Relaxed structures: P4/nmm BaHBr(001) on Pm-3m BaSnO3(100)

4 cells of BaHBr(001) on 5 of BaSnO3(100), with [010] along [012]; the film is strained by +2.0% and +2.0% in the plane and −2.0% along its normal. The learned potential PET-MAD placed the film on the substrate, for up to three pairs of terminations. DFT then relaxed up to 6 Å on each side of the interface, with the rest of the substrate held and the rest of the film rigid, and the same atoms of each slab alone.

The interface (49 Ba, 24 Br, 24 H, 75 O and 25 Sn atoms), relaxed in r2SCAN+rVV10:
197
Lattice="4.1233 8.2465 0 -8.2465 4.1233 0 0 0 53.76" pbc="T T F"
O -2.065 2.06 6.734
O -6.188 6.183 6.734
O -2.065 6.183 6.734
O 2.059 6.183 6.734
O -2.065 10.307 6.734
Ba -8.245 4.122 6.858
Ba -4.122 4.122 6.858
Ba 0.001 4.122 6.858
Ba -4.122 8.245 6.858
Ba 0.001 8.245 6.858
Sn -2.063 2.059 8.773
O 0 2.06 8.794
O -6.184 4.122 8.794
O -2.061 4.122 8.794
Sn -6.186 6.183 8.773
O -4.123 6.183 8.794
Sn -2.063 6.183 8.773
O 0 6.183 8.794
Sn 2.061 6.183 8.773
O -6.184 8.245 8.794
O -2.061 8.245 8.794
O 2.062 8.245 8.794
O -4.123 10.307 8.794
Sn -2.063 10.306 8.773
O 0 10.307 8.794
O -2.063 2.062 10.843
O -6.186 6.185 10.843
O -2.063 6.185 10.843
O 2.061 6.185 10.843
O -2.063 10.309 10.843
Ba -4.126 4.12 10.872
Ba -0.003 4.12 10.872
Ba -4.126 8.244 10.872
Ba -0.002 8.244 10.872
Ba 4.121 8.244 10.872
O -4.123 2.062 12.907
Sn -2.062 2.062 12.907
O 0 2.062 12.907
O -6.185 4.123 12.907
O -2.062 4.123 12.907
O 2.062 4.123 12.907
Sn -6.185 6.185 12.907
O -4.123 6.185 12.907
Sn -2.062 6.185 12.907
O 0 6.185 12.907
Sn 2.062 6.185 12.907
O -2.062 8.247 12.907
O 2.062 8.246 12.907
O -4.123 10.308 12.907
Sn -2.062 10.308 12.907
Ba 0 0 14.968
O -2.062 2.062 14.968
Ba -4.123 4.123 14.968
Ba 0 4.123 14.968
O -6.185 6.185 14.968
O -2.062 6.185 14.968
O 2.062 6.185 14.968
Ba -4.123 8.246 14.968
Ba 0 8.246 14.968
O -2.062 10.308 14.968
O -4.123 2.062 17.03
Sn -2.062 2.062 17.03
O 0 2.062 17.03
O -6.185 4.123 17.03
O -2.062 4.123 17.03
O 2.062 4.123 17.03
Sn -6.185 6.185 17.03
O -4.123 6.185 17.03
Sn -2.062 6.185 17.03
O 0 6.185 17.03
Sn 2.062 6.185 17.03
O -2.062 8.247 17.03
O 2.062 8.246 17.03
O -4.123 10.308 17.03
Sn -2.062 10.308 17.03
Ba 0 0 19.092
O -2.062 2.062 19.092
Ba -4.123 4.123 19.092
Ba 0 4.123 19.092
O -6.185 6.185 19.092
O -2.062 6.185 19.092
O 2.062 6.185 19.092
Ba -4.123 8.246 19.092
Ba 0 8.246 19.092
O -2.062 10.308 19.092
O -0.005 2.047 21.124
Sn -2.063 2.066 21.149
O -6.165 4.112 21.129
O -2.07 4.122 21.103
O 2.05 4.125 21.144
Sn -6.185 6.181 21.118
O -4.122 10.306 21.106
O -4.114 6.201 21.154
Sn -2.058 6.172 21.159
O 0.007 6.181 21.172
Sn 2.07 6.184 21.151
O -2.056 8.235 21.188
O 2.059 8.25 21.177
Sn -2.07 10.303 21.157
O -0.009 10.294 21.189
O -6.211 6.143 23.126
Ba -0.011 0.014 23.216
O -2.015 2.194 23.21
Ba -4.143 4.1 23.226
Ba 0.02 4.136 23.221
O 2.17 6.169 23.221
Ba -4.097 8.222 23.228
O -2.205 10.332 23.244
O -2.039 6.052 23.254
Ba -0.011 8.228 23.272
O -4.15 6.132 25.091
Sn -6.191 6.181 25.111
O -6.143 8.222 25.062
O 2.055 8.223 25.106
O 0.026 10.284 25.088
Sn -2.043 2.047 25.235
O 0.016 2.108 25.152
O -6.239 4.138 25.201
O -2.049 8.254 25.184
Sn -2.086 6.167 25.301
O -0.005 6.22 25.267
Sn 2.07 6.155 25.252
Sn -2.056 10.315 25.287
O -2.076 4.084 25.768
O -4.144 10.248 25.782
Br -5.267 2.659 27.942
Br -2.959 6.814 27.947
Br -1.083 0.822 27.985
Br 1.13 4.852 28.004
Ba -2.022 3.821 28.768
Ba -4.13 9.971 28.753
Ba 0.035 7.9 28.877
Ba -6.194 5.817 28.998
H -3.141 1.75 30.239
H -7.24 3.781 30.247
H -4.125 4.761 30.214
H -5.064 7.852 30.227
H -2.056 8.891 30.245
H 0.04 2.787 30.265
H -0.987 5.837 30.262
H 2.097 6.91 30.252
Ba -1.046 0.71 31.61
Ba -5.162 2.715 31.635
Ba 1.077 4.828 31.607
Ba -3.046 6.849 31.637
Br -2.043 3.77 32.681
Br -6.167 5.832 32.681
Br 0.018 7.894 32.681
Br -4.105 9.955 32.681
Br -1.012 0.677 34.969
Br -5.135 2.739 34.969
Br 1.049 4.8 34.969
Br -3.074 6.862 34.969
Ba -2.044 3.768 36.035
Ba -6.167 5.83 36.035
Ba 0.018 7.891 36.035
Ba -4.106 9.953 36.035
H -3.076 1.709 37.42
H 0.016 2.737 37.421
H -7.199 3.77 37.42
H -4.107 4.799 37.421
H -1.014 5.832 37.42
H 2.078 6.861 37.421
H -5.137 7.894 37.42
H -2.045 8.922 37.421
Ba -1.014 0.677 38.805
Ba -5.137 2.738 38.805
Ba 1.048 4.8 38.805
Ba -3.075 6.862 38.805
Br -2.043 3.77 39.871
Br -6.167 5.832 39.871
Br 0.018 7.894 39.871
Br -4.105 9.955 39.871
Br -1.012 0.677 42.159
Br -5.135 2.739 42.159
Br 1.049 4.8 42.159
Br -3.074 6.862 42.159
Ba -2.051 3.771 43.21
Ba -6.174 5.832 43.21
Ba 0.011 7.894 43.21
Ba -4.112 9.956 43.21
H -3.083 1.707 44.58
H 0.015 2.736 44.581
H -7.206 3.769 44.58
H -4.108 4.798 44.581
H -1.021 5.83 44.58
H 2.077 6.859 44.581
H -5.144 7.892 44.58
H -2.046 8.921 44.581
Ba -1.016 0.678 45.942
Ba -5.14 2.74 45.942
Ba 1.045 4.801 45.942
Ba -3.078 6.863 45.942
Br -2.046 3.773 47.074
Br -6.17 5.835 47.074
Br 0.015 7.896 47.074
Br -4.108 9.958 47.074

The strained slab of P4/nmm BaHBr(001) alone (24 Ba, 24 Br and 24 H atoms), relaxed in r2SCAN+rVV10:
72
Lattice="4.1233 8.2465 0 -8.2465 4.1233 0 0 0 33.6" pbc="T T F"
Br -1.005 0.619 7.156
Br -5.126 2.682 7.154
Br 1.06 4.742 7.159
Br -3.066 6.808 7.157
Ba -2.036 3.713 8.281
Ba -6.157 5.775 8.284
Ba 0.026 7.837 8.284
Ba -4.097 9.898 8.283
H -3.066 1.647 9.639
H 0.023 2.681 9.639
H -7.188 3.707 9.638
H -4.096 4.742 9.638
H -1.004 5.771 9.636
H 2.086 6.804 9.641
H -5.127 7.833 9.638
H -2.036 8.868 9.64
Ba -1.003 0.62 11.002
Ba -5.127 2.682 11.003
Ba 1.055 4.745 10.999
Ba -3.065 6.807 11.001
Br -2.032 3.708 12.053
Br -6.155 5.77 12.053
Br 0.03 7.831 12.053
Br -4.094 9.893 12.053
Br -1.001 0.615 14.341
Br -5.124 2.676 14.341
Br 1.061 4.738 14.341
Br -3.062 6.8 14.341
Ba -2.033 3.706 15.406
Ba -6.156 5.767 15.406
Ba 0.029 7.829 15.406
Ba -4.094 9.891 15.406
H -3.064 1.647 16.792
H 0.028 2.675 16.793
H -7.188 3.708 16.792
H -4.096 4.737 16.793
H -1.003 5.77 16.792
H 2.089 6.799 16.793
H -5.126 7.831 16.792
H -2.034 8.86 16.793
Ba -1.002 0.615 18.177
Ba -5.125 2.676 18.177
Ba 1.06 4.738 18.177
Ba -3.064 6.799 18.177
Br -2.032 3.708 19.243
Br -6.155 5.77 19.243
Br 0.03 7.831 19.243
Br -4.094 9.893 19.243
Br -1.001 0.615 21.531
Br -5.124 2.676 21.531
Br 1.061 4.738 21.531
Br -3.062 6.8 21.531
Ba -2.039 3.709 22.582
Ba -6.163 5.77 22.582
Ba 0.022 7.832 22.582
Ba -4.101 9.893 22.582
H -3.071 1.645 23.952
H 0.027 2.674 23.953
H -7.194 3.706 23.952
H -4.096 4.735 23.953
H -1.009 5.768 23.952
H 2.088 6.797 23.953
H -5.133 7.83 23.952
H -2.035 8.859 23.953
Ba -1.005 0.616 25.314
Ba -5.128 2.678 25.314
Ba 1.057 4.739 25.314
Ba -3.067 6.801 25.314
Br -2.035 3.711 26.446
Br -6.158 5.772 26.446
Br 0.027 7.834 26.446
Br -4.096 9.896 26.446

The interface (49 Ba, 24 Br, 24 H, 75 O and 25 Sn atoms), relaxed in r2SCAN+rVV10:
197
Lattice="4.1233 8.2465 0 -8.2465 4.1233 0 0 0 53.76" pbc="T T F"
Sn -2.063 2.06 6.524
O -0.001 2.059 6.505
O -6.182 4.122 6.505
O -2.059 4.122 6.505
Sn -6.187 6.184 6.524
O -4.124 6.182 6.505
Sn -2.063 6.184 6.524
O -0.001 6.182 6.505
Sn 2.06 6.184 6.524
O -6.182 8.245 6.505
O -2.059 8.245 6.505
O 2.064 8.245 6.505
O -4.124 10.306 6.505
Sn -2.063 10.307 6.524
O -0.001 10.306 6.505
Ba -4.125 4.12 8.496
Ba -0.002 4.12 8.496
Ba -4.125 8.243 8.496
Ba -0.002 8.243 8.496
Ba 4.122 8.243 8.496
O -2.062 2.061 8.55
O -6.185 6.184 8.55
O -2.062 6.184 8.55
O 2.062 6.184 8.55
O -2.062 10.307 8.55
O -4.123 2.061 10.606
Sn -2.061 2.06 10.612
O 0.001 2.061 10.606
O -6.183 4.122 10.607
O -2.059 4.122 10.607
Sn -6.184 6.183 10.612
O -4.123 6.184 10.606
Sn -2.061 6.183 10.612
O 0.001 6.184 10.606
Sn 2.062 6.183 10.612
O -6.183 8.245 10.607
O -2.059 8.245 10.607
O 2.064 8.245 10.607
O -4.122 10.308 10.606
Sn -2.061 10.306 10.612
Ba 0 0 12.667
O -2.062 2.062 12.667
Ba -4.123 4.123 12.667
Ba 0 4.123 12.667
O -6.185 6.185 12.667
O -2.062 6.185 12.667
O 2.062 6.185 12.667
Ba -4.123 8.246 12.667
Ba 0 8.246 12.667
O -2.062 10.308 12.667
O -4.123 2.062 14.728
Sn -2.062 2.062 14.728
O 0 2.062 14.728
O -6.185 4.123 14.728
O -2.062 4.123 14.728
O 2.062 4.123 14.728
Sn -6.185 6.185 14.728
O -4.123 6.185 14.728
Sn -2.062 6.185 14.728
O 0 6.185 14.728
Sn 2.062 6.185 14.728
O -2.062 8.247 14.728
O 2.062 8.246 14.728
O -4.123 10.308 14.728
Sn -2.062 10.308 14.728
Ba 0 0 16.79
O -2.062 2.062 16.79
Ba -4.123 4.123 16.79
Ba 0 4.123 16.79
O -6.185 6.185 16.79
O -2.062 6.185 16.79
O 2.062 6.185 16.79
Ba -4.123 8.246 16.79
Ba 0 8.246 16.79
O -2.062 10.308 16.79
O -4.123 2.062 18.852
Sn -2.062 2.062 18.852
O 0 2.062 18.852
O -6.185 4.123 18.852
O -2.062 4.123 18.852
O 2.062 4.123 18.852
Sn -6.185 6.185 18.852
O -4.123 6.185 18.852
Sn -2.062 6.185 18.852
O 0 6.185 18.852
Sn 2.062 6.185 18.852
O -2.062 8.247 18.852
O 2.062 8.246 18.852
O -4.123 10.308 18.852
Sn -2.062 10.308 18.852
Ba -0.001 0.003 20.887
O -2.059 2.053 20.911
Ba -4.127 4.126 20.887
Ba 0.004 4.12 20.886
O -6.184 6.186 20.92
O -2.069 6.186 20.909
O 2.054 6.181 20.912
Ba -4.129 8.24 20.886
Ba 0.002 8.245 20.884
O -2.056 10.313 20.905
O -2.068 4.128 22.921
O -2.06 8.236 22.936
O -4.128 10.309 22.914
Sn -2.067 2.074 22.985
O -0.003 2.052 22.971
O -6.179 4.122 22.968
Sn -6.193 6.177 23.012
O -4.132 6.184 22.991
Sn -2.057 6.179 22.98
O 0.014 6.19 22.953
Sn 2.069 6.182 22.988
O -6.187 8.234 22.983
O 2.054 8.255 22.977
Sn -2.072 10.3 22.97
O -0.008 10.302 22.956
Ba -4.147 4.109 24.891
Ba -0.004 4.143 24.879
Ba -4.098 8.222 24.881
Ba 4.1 8.232 24.888
Ba 0.011 8.262 24.865
O -2.1 2.124 25.023
O -2.022 6.173 25.011
O 2.106 6.195 25.028
O -2.104 10.267 24.993
O -6.21 6.146 25.086
Br -3.478 6.867 28.094
Br 2.678 8.817 28.086
Br -1.34 10.953 28.099
Br 0.601 4.786 28.158
Ba -6.55 5.804 28.98
Ba -2.44 3.704 29.141
Ba -4.526 9.929 29.135
Ba -0.407 7.843 29.239
H -0.373 2.666 30.47
H -4.514 4.785 30.472
H -1.447 5.776 30.524
H 1.674 6.803 30.528
H -5.563 7.844 30.474
H -2.468 8.903 30.514
H 0.665 9.908 30.523
H -3.462 11.989 30.462
Ba -3.509 6.821 31.848
Ba 2.73 8.876 31.849
Ba -1.418 10.97 31.835
Ba 0.638 4.731 31.85
Br -2.452 3.726 32.916
Br -6.576 5.787 32.916
Br -0.391 7.849 32.916
Br -4.514 9.911 32.916
Br 0.641 4.756 35.204
Br -3.483 6.817 35.204
Br 2.702 8.879 35.204
Br -1.421 10.94 35.204
Ba -2.453 3.723 36.269
Ba -6.576 5.785 36.269
Ba -0.391 7.846 36.269
Ba -4.515 9.908 36.269
H -0.393 2.693 37.656
H -4.516 4.754 37.656
H -1.423 5.787 37.654
H 1.669 6.816 37.656
H -5.546 7.849 37.654
H -2.454 8.878 37.656
H 0.639 9.911 37.654
H -3.485 11.972 37.654
Ba 0.639 4.755 39.04
Ba -3.484 6.817 39.04
Ba 2.701 8.879 39.04
Ba -1.423 10.94 39.04
Br -2.452 3.726 40.105
Br -6.576 5.787 40.105
Br -0.391 7.849 40.105
Br -4.514 9.911 40.105
Br 0.641 4.756 42.394
Br -3.483 6.817 42.394
Br 2.702 8.879 42.394
Br -1.421 10.94 42.394
Ba -2.46 3.726 43.444
Ba -6.583 5.788 43.444
Ba -0.398 7.849 43.444
Ba -4.521 9.911 43.444
H -0.394 2.691 44.815
H -4.517 4.753 44.815
H -1.43 5.785 44.814
H 1.668 6.814 44.815
H -5.553 7.847 44.814
H -2.455 8.876 44.815
H 0.632 9.909 44.814
H -3.491 11.97 44.814
Ba 0.636 4.757 46.176
Ba -3.487 6.818 46.176
Ba 2.698 8.88 46.176
Ba -1.425 10.941 46.176
Br -2.455 3.728 47.309
Br -6.579 5.79 47.309
Br -0.394 7.852 47.309
Br -4.517 9.913 47.309
